Relaxed crystal structures

Zn2V2O7 (C2/m), relaxed in r2SCANh:
{"group": "C2/m", "cell": {"a": 6.609, "b": 8.41, "c": 4.96, "beta": 105.7}, "sites": [["Zn", "4g", 0, 0.3147, 0], ["V", "4i", 0.2332, 0, 0.4011], ["O", "2c", 0, 0, 0.5], ["O", "4i", 0.42, 0, 0.7228], ["O", "8j", 0.2223, 0.1662, 0.2095]]}

LiZn7V7O24(SO4) (P1), relaxed in r2SCANh:
{"group": "P1", "cell": {"a": 6.254, "b": 8.043, "c": 11.513, "alpha": 87.77, "beta": 106.68, "gamma": 87.28}, "sites": [["Li", "1a", 0.8353, 0.7998, 0.1303], ["Zn", "1a", 0.3335, 0.2991, 0.1413], ["Zn", "1a", 0.8282, 0.7944, 0.6317], ["Zn", "1a", 0.3303, 0.2988, 0.6345], ["Zn", "1a", 0.1656, 0.2023, 0.8561], ["Zn", "1a", 0.6714, 0.7046, 0.8626], ["Zn", "1a", 0.1645, 0.2043, 0.3608], ["Zn", "1a", 0.6595, 0.6966, 0.3534], ["S", "1a", 0.3064, 0.9, 0.1031], ["V", "1a", 0.8101, 0.4049, 0.1029], ["V", "1a", 0.3098, 0.9009, 0.6023], ["V", "1a", 0.809, 0.4011, 0.6046], ["V", "1a", 0.6887, 0.0967, 0.8914], ["V", "1a", 0.1915, 0.5993, 0.9043], ["V", "1a", 0.6872, 0.0948, 0.3917], ["V", "1a", 0.1769, 0.5994, 0.3867], ["O", "1a", 0.253, 0.7738, 0.0053], ["O", "1a", 0.7466, 0.2452, 0.0012], ["O", "1a", 0.2438, 0.7534, 0.4932], ["O", "1a", 0.7518, 0.242, 0.5027], ["O", "1a", 0.5329, 0.8532, 0.1804], ["O", "1a", 0.0707, 0.3491, 0.2], ["O", "1a", 0.5712, 0.8393, 0.6963], ["O", "1a", 0.0722, 0.3542, 0.6985], ["O", "1a", 0.4239, 0.1501, 0.7966], ["O", "1a", 0.94, 0.651, 0.8042], ["O", "1a", 0.4276, 0.1549, 0.2984], ["O", "1a", 0.9182, 0.6576, 0.2938], ["O", "1a", 0.137, 0.897, 0.165], ["O", "1a", 0.6089, 0.4124, 0.1708], ["O", "1a", 0.1123, 0.898, 0.6713], ["O", "1a", 0.6152, 0.4044, 0.6765], ["O", "1a", 0.8852, 0.0996, 0.8205], ["O", "1a", 0.3811, 0.6034, 0.8328], ["O", "1a", 0.8808, 0.0967, 0.3204], ["O", "1a", 0.3742, 0.5984, 0.317], ["O", "1a", 0.3037, 0.066, 0.0405], ["O", "1a", 0.8147, 0.5865, 0.0275], ["O", "1a", 0.3065, 0.094, 0.5342], ["O", "1a", 0.8, 0.5911, 0.5323], ["O", "1a", 0.6946, 0.907, 0.9574], ["O", "1a", 0.2015, 0.3992, 0.9658], ["O", "1a", 0.6867, 0.8995, 0.4551], ["O", "1a", 0.1859, 0.4087, 0.4607]]}

Zn2V2O7 (P-1), no spin, relaxed in r2SCANh:
{"group": "P-1", "cell": {"a": 5.032, "b": 5.242, "c": 5.755, "alpha": 97.65, "beta": 102.21, "gamma": 105.2}, "sites": [["Zn", "2i", 0.4629, 0.3738, 0.726], ["V", "2i", 0.0909, 0.7859, 0.7899], ["O", "1a", 0, 0, 0], ["O", "2i", 0.2227, 0.4213, 0.4006], ["O", "2i", 0.2838, 0.9836, 0.6486], ["O", "2i", 0.2883, 0.6011, 0.9283]]}

LiZn7V7O24(SO4) (P1), relaxed in PBEsol:
{"group": "P1", "cell": {"a": 6.503, "b": 7.982, "c": 10.731, "alpha": 92.75, "beta": 108.06, "gamma": 86.7}, "sites": [["Li", "1a", 0.8594, 0.8726, 0.1693], ["Zn", "1a", 0.3455, 0.3816, 0.1736], ["Zn", "1a", 0.8158, 0.8168, 0.6326], ["Zn", "1a", 0.3269, 0.3197, 0.642], ["Zn", "1a", 0.1777, 0.1704, 0.8671], ["Zn", "1a", 0.672, 0.6833, 0.8603], ["Zn", "1a", 0.1581, 0.1797, 0.3429], ["Zn", "1a", 0.6557, 0.6635, 0.3344], ["S", "1a", 0.3032, 0.8708, 0.102], ["V", "1a", 0.7964, 0.3874, 0.1054], ["V", "1a", 0.3142, 0.9346, 0.6261], ["V", "1a", 0.817, 0.4205, 0.6233], ["V", "1a", 0.6777, 0.0651, 0.8803], ["V", "1a", 0.1755, 0.5637, 0.8812], ["V", "1a", 0.6902, 0.0962, 0.3877], ["V", "1a", 0.1866, 0.6043, 0.3979], ["O", "1a", 0.2149, 0.7066, 0.0317], ["O", "1a", 0.6753, 0.2176, 0.0063], ["O", "1a", 0.2947, 0.753, 0.5217], ["O", "1a", 0.7891, 0.2437, 0.5193], ["O", "1a", 0.5329, 0.8336, 0.1805], ["O", "1a", 0.061, 0.3309, 0.1916], ["O", "1a", 0.592, 0.8769, 0.7211], ["O", "1a", 0.0917, 0.3835, 0.7261], ["O", "1a", 0.3999, 0.1291, 0.7778], ["O", "1a", 0.9217, 0.6487, 0.7898], ["O", "1a", 0.4427, 0.1808, 0.2999], ["O", "1a", 0.9422, 0.6837, 0.3082], ["O", "1a", 0.1671, 0.9216, 0.1844], ["O", "1a", 0.6452, 0.4452, 0.2067], ["O", "1a", 0.096, 0.9166, 0.6743], ["O", "1a", 0.6128, 0.4161, 0.6877], ["O", "1a", 0.8783, 0.1212, 0.8283], ["O", "1a", 0.3711, 0.626, 0.8301], ["O", "1a", 0.8686, 0.0819, 0.3021], ["O", "1a", 0.3594, 0.5825, 0.3063], ["O", "1a", 0.3009, -0.0055, 0.0045], ["O", "1a", 0.8006, 0.5414, 0.0095], ["O", "1a", 0.2855, 0.0959, 0.5226], ["O", "1a", 0.7811, 0.5903, 0.5273], ["O", "1a", 0.7438, 0.8938, 0.9722], ["O", "1a", 0.2364, 0.3837, 0.9766], ["O", "1a", 0.6768, 0.9074, 0.4512], ["O", "1a", 0.1775, 0.4155, 0.4656]]}

LiZn5V5O17(SO4) (P1), relaxed in r2SCANh:
{"group": "P1", "cell": {"a": 6.603, "b": 6.598, "c": 9.242, "alpha": 96.4, "beta": 96.42, "gamma": 78.7}, "sites": [["Li", "1a", 0.691, 0.3168, -0.001], ["Zn", "1a", 0.0275, 0.6643, 0.7156], ["Zn", "1a", 0.336, 0.9748, 0.2955], ["Zn", "1a", 0.3226, 0.6762, -0.0023], ["Zn", "1a", 0.665, 0.0258, 0.7167], ["Zn", "1a", 0.9783, 0.3342, 0.2939], ["S", "1a", 0.184, 0.1901, -0.0126], ["V", "1a", 0.5448, 0.5527, 0.6861], ["V", "1a", 0.8721, 0.8715, 0.3903], ["V", "1a", 0.8002, 0.8056, 1.0169], ["V", "1a", 0.1241, 0.1221, 0.6154], ["V", "1a", 0.4515, 0.4597, 0.3103], ["O", "1a", 0.1087, 0.1171, 0.8383], ["O", "1a", 0.4839, 0.5325, 0.4959], ["O", "1a", 0.8786, 0.889, 0.1953], ["O", "1a", 0.3301, 0.3304, -0.0124], ["O", "1a", 0.7178, 0.713, 0.7117], ["O", "1a", 0.0679, 0.0653, 0.4079], ["O", "1a", 0.6329, 0.6384, 1.0105], ["O", "1a", 0.9389, 0.9377, 0.6081], ["O", "1a", 0.2912, 0.286, 0.2989], ["O", "1a", 0.0005, 0.2909, 0.0649], ["O", "1a", 0.3276, 0.6596, 0.769], ["O", "1a", 0.6191, 0.9369, 0.3966], ["O", "1a", 0.2881, 0.0025, 0.0624], ["O", "1a", 0.6554, 0.3257, 0.745], ["O", "1a", 0.951, 0.6198, 0.3937], ["O", "1a", 0.022, 0.6923, 0.937], ["O", "1a", 0.3747, 0.0442, 0.6283], ["O", "1a", 0.6776, 0.3476, 0.2477], ["O", "1a", 0.692, 0.0193, 0.9345], ["O", "1a", 0.0614, 0.3752, 0.6256], ["O", "1a", 0.3389, 0.6772, 0.2252]]}

LiZn5V5O17(SO4) (P1), no spin, relaxed in r2SCANh:
{"group": "P1", "cell": {"a": 6.636, "b": 6.58, "c": 9.199, "alpha": 96.37, "beta": 96.12, "gamma": 79.09}, "sites": [["Zn", "1a", 0.678, 0.32, 0], ["Zn", "1a", 0.0289, 0.673, 0.7113], ["Li", "1a", 0.3481, 0.9758, 0.3005], ["Zn", "1a", 0.3223, 0.6779, 0.0051], ["Zn", "1a", 0.6622, 0.0234, 0.7039], ["Zn", "1a", 0.9748, 0.3401, 0.3041], ["V", "1a", 0.1922, 0.1929, 0.9986], ["V", "1a", 0.5432, 0.5473, 0.6782], ["V", "1a", 0.8742, 0.8787, 0.3926], ["V", "1a", 0.805, 0.8055, 0.0149], ["V", "1a", 0.1254, 0.1314, 0.6176], ["S", "1a", 0.4468, 0.4534, 0.3171], ["O", "1a", 0.1096, 0.1198, 0.8242], ["O", "1a", 0.4897, 0.5026, 0.4804], ["O", "1a", 0.8828, 0.8888, 0.1879], ["O", "1a", 0.3623, 0.3606, 0.9965], ["O", "1a", 0.7121, 0.7084, 0.7019], ["O", "1a", 0.0462, 0.0876, 0.4104], ["O", "1a", 0.6383, 0.6346, 0.0106], ["O", "1a", 0.9398, 0.9354, 0.608], ["O", "1a", 0.3078, 0.3034, 0.2998], ["O", "1a", -0.0279, 0.3032, 0.0875], ["O", "1a", 0.3343, 0.662, 0.7608], ["O", "1a", 0.6287, 0.9453, 0.3969], ["O", "1a", 0.3045, -0.0245, 0.0776], ["O", "1a", 0.6539, 0.3282, 0.7515], ["O", "1a", 0.9474, 0.6229, 0.3921], ["O", "1a", 0.0221, 0.6915, 0.9314], ["O", "1a", 0.3745, 0.049, 0.6179], ["O", "1a", 0.6435, 0.3594, 0.2587], ["O", "1a", 0.6933, 0.0208, 0.9273], ["O", "1a", 0.0703, 0.386, 0.6258], ["O", "1a", 0.3538, 0.6476, 0.2561]]}

NaZn5V5O17(SO4) (P1), relaxed in r2SCANh:
{"group": "P1", "cell": {"a": 6.718, "b": 6.607, "c": 9.214, "alpha": 96.62, "beta": 95.42, "gamma": 79.2}, "sites": [["Zn", "1a", 0.678, 0.32, 0], ["Zn", "1a", 0.0278, 0.6756, 0.6976], ["Na", "1a", 0.3345, 0.9735, 0.2982], ["Zn", "1a", 0.3241, 0.676, -0.0203], ["Zn", "1a", 0.6547, 0.0211, 0.685], ["Zn", "1a", 0.9727, 0.3501, 0.2947], ["V", "1a", 0.1868, 0.2006, 0.9818], ["V", "1a", 0.538, 0.5534, 0.6554], ["V", "1a", 0.8748, 0.8862, 0.3826], ["V", "1a", 0.8016, 0.8095, -0.0007], ["V", "1a", 0.1188, 0.1381, 0.6076], ["S", "1a", 0.4407, 0.4634, 0.2978], ["O", "1a", 0.0904, 0.1416, 0.8094], ["O", "1a", 0.4756, 0.5434, 0.4562], ["O", "1a", 0.8668, 0.8932, 0.1746], ["O", "1a", 0.3626, 0.3595, 0.9778], ["O", "1a", 0.7105, 0.709, 0.6869], ["O", "1a", 0.0294, 0.1018, 0.4003], ["O", "1a", 0.6415, 0.6321, -0.0092], ["O", "1a", 0.9471, 0.9334, 0.5977], ["O", "1a", 0.3059, 0.3139, 0.291], ["O", "1a", 0.9734, 0.3059, 0.08], ["O", "1a", 0.335, 0.6599, 0.7476], ["O", "1a", 0.6375, 0.9547, 0.4051], ["O", "1a", 0.3003, 0.9775, 0.0454], ["O", "1a", 0.6434, 0.3239, 0.7069], ["O", "1a", 0.9486, 0.6308, 0.3782], ["O", "1a", 0.0192, 0.6972, 0.9182], ["O", "1a", 0.3618, 0.0421, 0.6051], ["O", "1a", 0.6385, 0.3642, 0.2441], ["O", "1a", 0.6965, 0.0268, 0.912], ["O", "1a", 0.0792, 0.3924, 0.6099], ["O", "1a", 0.3489, 0.6428, 0.222]]}

Zn5HfV5BO21 (P1), relaxed in r2SCANh:
{"group": "P1", "cell": {"a": 6.855, "b": 6.441, "c": 9.103, "alpha": 98.36, "beta": 95.35, "gamma": 78.58}, "sites": [["Zn", "1a", 0.675, 0.322, 0.01], ["Zn", "1a", 0.0304, 0.6286, 0.6635], ["Hf", "1a", 0.3761, 0.9518, 0.3247], ["Zn", "1a", 0.3197, 0.6933, -0.0582], ["Zn", "1a", 0.6602, -0.0063, 0.6568], ["Zn", "1a", 0.9352, 0.3333, 0.3039], ["V", "1a", 0.241, 0.2167, 0.0533], ["V", "1a", 0.5575, 0.5039, 0.6488], ["V", "1a", 0.913, 0.8502, 0.3602], ["V", "1a", 0.8092, 0.7771, -0.0225], ["V", "1a", 0.1568, 0.0828, 0.665], ["B", "1a", 0.4863, 0.4281, 0.3048], ["O", "1a", 0.2133, 0.0746, 0.8488], ["O", "1a", 0.527, 0.4085, 0.4675], ["O", "1a", 0.88, 0.7977, 0.1692], ["O", "1a", 0.3595, 0.3911, -0.0048], ["O", "1a", 0.7156, 0.6866, 0.6675], ["O", "1a", 0.0681, 0.0439, 0.3561], ["O", "1a", 0.6387, 0.6151, -0.0442], ["O", "1a", 0.9749, 0.9255, 0.6066], ["O", "1a", 0.3441, 0.272, 0.2547], ["O", "1a", 1.001, 0.3095, 0.0801], ["O", "1a", 0.3319, 0.6263, 0.7166], ["O", "1a", 0.674, 0.9517, 0.4012], ["O", "1a", 0.3218, 0.9394, 0.0946], ["O", "1a", 0.6536, 0.2871, 0.7346], ["O", "1a", 0.9942, 0.6027, 0.4065], ["O", "1a", 0.0226, 0.685, 0.8914], ["O", "1a", 0.3722, 0.0043, 0.5651], ["O", "1a", 0.6665, 0.3529, 0.229], ["O", "1a", 0.7023, 0.0167, 0.9322], ["O", "1a", 0.0546, 0.3245, 0.6323], ["O", "1a", 0.3975, 0.6476, 0.2926]]}

KZn5V5O17(SO4) (P1), relaxed in r2SCANh:
{"group": "P1", "cell": {"a": 7.328, "b": 6.539, "c": 8.928, "alpha": 97.79, "beta": 92.65, "gamma": 78.96}, "sites": [["Zn", "1a", 0.678, 0.32, 0], ["Zn", "1a", -0.0348, 0.6409, 0.6741], ["K", "1a", 0.4326, 0.9431, 0.2681], ["Zn", "1a", 0.247, 0.646, 0.9535], ["Zn", "1a", 0.5893, 0.0286, 0.6815], ["Zn", "1a", 0.9818, 0.3176, 0.2858], ["V", "1a", 0.1324, 0.1658, 0.9472], ["V", "1a", 0.5164, 0.5538, 0.6368], ["V", "1a", 0.8802, 0.8532, 0.3785], ["V", "1a", 0.7642, 0.8057, 0.9851], ["V", "1a", 0.1104, 0.0979, 0.5788], ["S", "1a", 0.3894, 0.4553, 0.2798], ["O", "1a", 0.0346, 0.0937, 0.7735], ["O", "1a", 0.452, 0.5611, 0.4291], ["O", "1a", 0.8187, 0.8896, 0.1648], ["O", "1a", 0.2752, 0.3358, 0.9372], ["O", "1a", 0.6764, 0.7149, 0.6719], ["O", "1a", 0.0338, 0.0587, 0.3715], ["O", "1a", 0.6275, 0.6225, 0.986], ["O", "1a", 1.0309, 0.826, 0.5459], ["O", "1a", 0.2628, 0.3207, 0.3113], ["O", "1a", 0.9454, 0.2776, 0.0659], ["O", "1a", 0.3308, 0.6418, 0.7389], ["O", "1a", 0.691, 0.9841, 0.4601], ["O", "1a", 0.2506, 0.9473, 0.0098], ["O", "1a", 0.6152, 0.3226, 0.6829], ["O", "1a", 0.8633, 0.5982, 0.3452], ["O", "1a", -0.0312, 0.6918, 0.8949], ["O", "1a", 0.3381, 0.039, 0.5883], ["O", "1a", 0.5557, 0.3291, 0.2057], ["O", "1a", 0.6577, 0.0344, 0.9072], ["O", "1a", 0.0455, 0.3585, 0.5876], ["O", "1a", 0.2941, 0.6208, 0.1948]]}

Zn5AlV5O17(CO4) (P1), relaxed in r2SCANh:
{"group": "P1", "cell": {"a": 6.49, "b": 6.669, "c": 8.903, "alpha": 95.18, "beta": 96.61, "gamma": 78.66}, "sites": [["Zn", "1a", 0.675, 0.322, 0.012], ["Zn", "1a", 0.0308, 0.6465, 0.6969], ["Al", "1a", 0.3639, 1.0473, 0.356], ["Zn", "1a", 0.3255, 0.677, 0.0734], ["Zn", "1a", 0.659, 0.03, 0.7063], ["Zn", "1a", 0.949, 0.3562, 0.32], ["V", "1a", 0.2189, 0.1798, 0.026], ["V", "1a", 0.5638, 0.5351, 0.6642], ["V", "1a", 0.9005, 0.8712, 0.3807], ["V", "1a", 0.8153, 0.7867, -0.0008], ["V", "1a", 0.1415, 0.1049, 0.6425], ["C", "1a", 0.4843, 0.438, 0.3235], ["O", "1a", 0.1906, 0.0666, 0.8395], ["O", "1a", 0.5876, 0.4485, 0.4792], ["O", "1a", 0.9198, 0.8412, 0.182], ["O", "1a", 0.3575, 0.3583, 0.0076], ["O", "1a", 0.7247, 0.7148, 0.716], ["O", "1a", 0.0825, 0.0693, 0.3921], ["O", "1a", 0.632, 0.6382, 0.0062], ["O", "1a", 0.936, 0.9586, 0.6063], ["O", "1a", 0.3373, 0.3119, 0.3227], ["O", "1a", 0.9867, 0.2984, 0.0861], ["O", "1a", 0.3193, 0.6539, 0.6821], ["O", "1a", 0.6428, 0.9437, 0.3758], ["O", "1a", 0.3262, 0.9818, 0.1446], ["O", "1a", 0.6394, 0.3276, 0.7703], ["O", "1a", 0.9683, 0.628, 0.4214], ["O", "1a", 0.0542, 0.6883, 0.9281], ["O", "1a", 0.3913, 0.0497, 0.5745], ["O", "1a", 0.6549, 0.3449, 0.244], ["O", "1a", 0.7009, 0.0186, 0.9369], ["O", "1a", 0.044, 0.3468, 0.6397], ["O", "1a", 0.3925, 0.6255, 0.2857]]}

Zn5AlV5O17(CO4) (P1), no spin, relaxed in r2SCANh:
{"group": "P1", "cell": {"a": 6.463, "b": 6.516, "c": 9.357, "alpha": 96.17, "beta": 94.96, "gamma": 77.75}, "sites": [["Zn", "1a", 0.675, 0.322, 0.005], ["Zn", "1a", 0.056, 0.6533, 0.6957], ["Al", "1a", 0.3697, 0.044, 0.3429], ["Zn", "1a", 0.3114, 0.6939, 0.061], ["Zn", "1a", 0.665, 0.0153, 0.6696], ["Zn", "1a", 0.8987, 0.354, 0.3822], ["V", "1a", 0.2334, 0.1691, 0.0088], ["V", "1a", 0.5993, 0.5154, 0.6828], ["V", "1a", 0.9178, 0.8487, 0.3363], ["V", "1a", 0.8079, 0.7725, 0.9736], ["V", "1a", 0.1739, 0.0888, 0.6524], ["C", "1a", 0.4603, 0.4435, 0.2857], ["O", "1a", 0.2698, 0.0479, 0.829], ["O", "1a", 0.6787, 0.4248, 0.5227], ["O", "1a", 0.9352, 0.7591, 0.1597], ["O", "1a", 0.3542, 0.3713, 0.021], ["O", "1a", 0.7432, 0.7242, 0.746], ["O", "1a", 0.0742, 0.0601, 0.3642], ["O", "1a", 0.6168, 0.6298, -0.0113], ["O", "1a", 0.9679, 0.9578, 0.622], ["O", "1a", 0.3527, 0.3245, 0.3337], ["O", "1a", 0.9857, 0.2749, 0.0309], ["O", "1a", 0.3474, 0.6345, 0.6656], ["O", "1a", 0.6612, 0.9549, 0.352], ["O", "1a", 0.3251, 0.9935, 0.1414], ["O", "1a", 0.6372, 0.2926, 0.7761], ["O", "1a", 0.9786, 0.6298, 0.4223], ["O", "1a", 0.0685, 0.7192, 0.9144], ["O", "1a", 0.3973, 0.025, 0.5456], ["O", "1a", 0.648, 0.3647, 0.2391], ["O", "1a", 0.6874, 0.0168, 0.9792], ["O", "1a", 0.0748, 0.3399, 0.6502], ["O", "1a", 0.3773, 0.6372, 0.275]]}

NaZn5V5O17(SO4) (P1), relaxed in r2SCANh:
{"group": "P1", "cell": {"a": 6.359, "b": 6.724, "c": 10.052, "alpha": 91.58, "beta": 95.59, "gamma": 79.33}, "sites": [["Zn", "1a", 0.672, 0.319, 0.957], ["Zn", "1a", 0.0013, 0.6685, 0.6279], ["Zn", "1a", 0.3368, 1.0119, 0.2919], ["Na", "1a", 0.2922, 0.6971, 0.0351], ["Zn", "1a", 0.6529, 0.0256, 0.7161], ["Zn", "1a", 0.9849, 0.3686, 0.3707], ["S", "1a", 0.1953, 0.2159, 0.0027], ["V", "1a", 0.5404, 0.5441, 0.6692], ["V", "1a", 0.8834, 0.8808, 0.328], ["V", "1a", 0.7886, 0.7872, 0.9864], ["V", "1a", 0.1193, 0.1448, 0.672], ["V", "1a", 0.4629, 0.4785, 0.3262], ["O", "1a", 0.1642, 0.1592, 0.8567], ["O", "1a", 0.5181, 0.4839, 0.5008], ["O", "1a", 0.8841, 0.8158, 0.1586], ["O", "1a", 0.3494, 0.3532, 0.0159], ["O", "1a", 0.7026, 0.7209, 0.6861], ["O", "1a", 0.0475, 0.0558, 0.3613], ["O", "1a", 0.6228, 0.6171, 0.9733], ["O", "1a", 0.9479, 0.9807, 0.6422], ["O", "1a", 0.2768, 0.3216, 0.2992], ["O", "1a", 0.9857, 0.3095, 0.043], ["O", "1a", 0.2968, 0.634, 0.7111], ["O", "1a", 0.6382, 0.9835, 0.3608], ["O", "1a", -0.006, 0.7002, 0.9066], ["O", "1a", 0.3576, 0.0547, 0.6239], ["O", "1a", 0.6991, 0.3921, 0.2673], ["O", "1a", 0.2811, 0.0295, 0.077], ["O", "1a", 0.6516, 0.3259, 0.7543], ["O", "1a", 0.9703, 0.6676, 0.4235], ["O", "1a", 0.6726, 0.0231, 0.9188], ["O", "1a", 0.0185, 0.3593, 0.5877], ["O", "1a", 0.3603, 0.7096, 0.2675]]}
